Relaxed crystal structures

Na2Be5P4 (P-4m2), relaxed in r2SCAN:
{"group": "P-4m2", "cell": {"a": 3.668, "c": 11.835}, "sites": [["Be", "1a", 0, 0, 0], ["Be", "2e", 0, 0, 0.2183], ["Be", "2f", 0.5, 0.5, 0.2107], ["P", "2g", 0, 0.5, 0.1072], ["P", "2g", 0, 0.5, 0.6784], ["Na", "2g", 0, 0.5, 0.416]]}

B3P (R-3m), relaxed in r2SCAN:
{"group": "R-3m", "cell": {"a": 4.784, "c": 15.001}, "sites": [["B", "18h", 0.1191, 0.8809, 0.0472], ["P", "6c", 0, 0, 0.427]]}

B5P (P4mm), relaxed in r2SCAN:
{"group": "P4mm", "cell": {"a": 4.265, "c": 4.397}, "sites": [["B", "4e", 0.3054, 0, 0.5], ["B", "1a", 0, 0, 0.2538], ["P", "1a", 0, 0, 0.8251]]}

NaBeBP2 (I-4m2), relaxed in r2SCAN:
{"group": "I-4m2", "cell": {"a": 3.384, "c": 13.122}, "sites": [["Na", "2a", 0, 0, 0], ["Be", "2c", 0, 0.5, 0.25], ["B", "2d", 0, 0.5, 0.75], ["P", "4e", 0, 0, 0.3466]]}

NaBeP (P-6m2), relaxed in r2SCAN:
{"group": "P-6m2", "cell": {"a": 3.666, "c": 4.467}, "sites": [["Na", "1a", 0, 0, 0], ["Be", "1d", "1/3", "2/3", 0.5], ["P", "1f", "2/3", "1/3", 0.5]]}

NaBeP (Pnma), relaxed in r2SCAN:
{"group": "Pnma", "cell": {"a": 6.849, "b": 3.858, "c": 6.677}, "sites": [["Na", "4c", -0.0033, 0.25, 0.6706], ["Be", "4c", 0.1444, 0.25, 0.0739], ["P", "4c", 0.3075, 0.25, 0.3957]]}
